Relaxed crystal structures

CeCoSiH (P4/nmm), relaxed in r2SCAN:
{"group": "P4/nmm", "origin": 2, "cell": {"a": 3.966, "c": 7.375}, "sites": [["Ce", "2c", 0.25, 0.25, 0.3215], ["Co", "2a", 0.75, 0.25, 0], ["Si", "2c", 0.25, 0.25, 0.8494], ["H", "2b", 0.75, 0.25, 0.5]]}

Mg2CoH5 (Cmcm), relaxed in r2SCAN:
{"group": "Cmcm", "cell": {"a": 6.247, "b": 6.57, "c": 6.22}, "sites": [["Mg", "8e", 0.2465, 0, 0], ["Co", "4c", 0, 0.2586, 0.25], ["H", "4c", 0, 0.4926, 0.25], ["H", "8g", 0.241, 0.2383, 0.25], ["H", "8f", 0, 0.2307, 0.4915]]}

Mg2CoH5 (C2/m), relaxed in r2SCAN:
{"group": "C2/m", "cell": {"a": 7.918, "b": 4.412, "c": 7.908, "beta": 112.25}, "sites": [["Mg", "4i", 0.1226, 0, 0.371], ["Mg", "4i", 0.3712, 0, 0.1204], ["Co", "4i", 0.7456, 0, 0.2524], ["H", "4i", 0.6427, 0, 0.3833], ["H", "8j", 0.8809, 0.2407, 0.3551], ["H", "8j", 0.6311, 0.2422, 0.1238]]}

Mg2CoH5 (I4/mmm), relaxed in r2SCAN:
{"group": "I4/mmm", "cell": {"a": 4.467, "c": 12.663}, "sites": [["Mg", "4c", 0, 0.5, 0], ["Mg", "4d", 0, 0.5, 0.25], ["Co", "4e", 0, 0, 0.1251], ["H", "4e", 0, 0, 0.2487], ["H", "16m", 0.2449, 0.2449, 0.1126]]}

Mg2CoH5 (I4/mmm), no spin, relaxed in r2SCAN:
{"group": "I4/mmm", "cell": {"a": 4.45, "c": 12.75}, "sites": [["Mg", "4c", 0, 0.5, 0], ["Mg", "4d", 0, 0.5, 0.25], ["Co", "4e", 0, 0, 0.1258], ["H", "4e", 0, 0, 0.2475], ["H", "16m", 0.2447, 0.2447, 0.1138]]}

CoBe4Si (F-43m), relaxed in PBE:
{"group": "F-43m", "cell": {"a": 5.896}, "sites": [["Co", "4a", 0, 0, 0], ["Si", "4c", 0.25, 0.25, 0.25], ["Be", "16e", 0.6261, 0.6261, 0.6261]]}

Co4Be11Si3 (P3m1), relaxed in r2SCAN:
{"group": "P3m1", "cell": {"a": 4.152, "c": 10.294}, "sites": [["Co", "1a", 0, 0, 0.003], ["Co", "1c", "2/3", "1/3", 0.3169], ["Co", "1b", "1/3", "2/3", 0.6832], ["Co", "1a", 0, 0, 0.6173], ["Si", "1a", 0, 0, 0.2446], ["Si", "1c", "2/3", "1/3", 0.5843], ["Si", "1b", "1/3", "2/3", 0.9159], ["Be", "1c", "2/3", "1/3", 0.957], ["Be", "1b", "1/3", "2/3", 0.2881], ["Be", "3d", 0.501, 0.499, 0.1204], ["Be", "3d", 0.1671, 0.8329, 0.4485], ["Be", "3d", 0.8354, 0.1646, 0.7925]]}

Co2Be7Si2 (R3m), relaxed in PBE:
{"group": "R3m", "cell": {"a": 4.147, "c": 19.582}, "sites": [["Co", "3a", 0, 0, 0], ["Co", "3a", 0, 0, 0.5041], ["Si", "3a", 0, 0, 0.1274], ["Si", "3a", 0, 0, 0.6261], ["Be", "3a", 0, 0, 0.3147], ["Be", "9b", 0.4996, 0.5004, 0.0682], ["Be", "9b", 0.4989, 0.5011, 0.5599]]}

Co2Be7Si2 (Pm), relaxed in PBE:
{"group": "Pm", "cell": {"a": 4.067, "b": 4.147, "c": 5.785, "beta": 92.72}, "sites": [["Co", "1a", 0, 0, 0], ["Co", "1b", 0.5337, 0.5, 0.4876], ["Si", "1a", 0.5177, 0, 0.2529], ["Si", "1b", 0.0061, 0.5, 0.7424], ["Be", "1a", 0.7638, 0, 0.6196], ["Be", "2c", 0.0331, 0.2491, 0.3772], ["Be", "1b", 0.7607, 0.5, 0.1214], ["Be", "1b", 0.2592, 0.5, 0.1192], ["Be", "2c", 0.4897, 0.2469, 0.8561]]}

Co2Be7Si2 (Cm), relaxed in PBE:
{"group": "Cm", "cell": {"a": 6.997, "b": 4.149, "c": 7.18, "beta": 110.63}, "sites": [["Co", "2a", 0, 0, 0], ["Co", "2a", 0.492, 0, 0.5128], ["Si", "2a", 0.1166, 0, 0.3712], ["Si", "2a", 0.6269, 0, 0.8919], ["Be", "2a", 0.3248, 0, 0.9526], ["Be", "2a", 0.7958, 0, 0.4379], ["Be", "4b", 0.3152, 0.2492, 0.1958], ["Be", "2a", 0.0569, 0, 0.6952], ["Be", "4b", 0.8069, 0.2483, 0.6934]]}

Co2Be7Si2 (Pm), relaxed in r2SCAN:
{"group": "Pm", "cell": {"a": 4.046, "b": 4.12, "c": 5.748, "beta": 92.63}, "sites": [["Co", "1a", 0, 0, 0], ["Co", "1b", 0.5317, 0.5, 0.4876], ["Si", "1a", 0.5172, 0, 0.2523], ["Si", "1b", 0.0043, 0.5, 0.7429], ["Be", "1a", 0.7622, 0, 0.6193], ["Be", "2c", 0.0317, 0.249, 0.3775], ["Be", "1b", 0.7601, 0.5, 0.1217], ["Be", "1b", 0.2588, 0.5, 0.1197], ["Be", "2c", 0.4897, 0.2469, 0.8565]]}

Co2Be7Si2 (P3m1), relaxed in PBE:
{"group": "P3m1", "cell": {"a": 4.203, "c": 6.366}, "sites": [["Co", "1b", "1/3", "2/3", 0.07], ["Si", "1b", "1/3", "2/3", 0.439], ["Co", "1c", "2/3", "1/3", 0.5616], ["Si", "1c", "2/3", "1/3", 0.9392], ["Be", "1a", 0, 0, 0.507], ["Be", "3d", 0.8342, 0.1658, 0.2378], ["Be", "3d", 0.168, 0.832, 0.7655]]}

Co2Be7Si2 (P3m1), relaxed in r2SCAN:
{"group": "P3m1", "cell": {"a": 4.175, "c": 6.34}, "sites": [["Co", "1b", "1/3", "2/3", 0.07], ["Si", "1b", "1/3", "2/3", 0.4385], ["Co", "1c", "2/3", "1/3", 0.562], ["Si", "1c", "2/3", "1/3", 0.9393], ["Be", "1a", 0, 0, 0.5073], ["Be", "3d", 0.8339, 0.1661, 0.2386], ["Be", "3d", 0.1683, 0.8317, 0.7653]]}
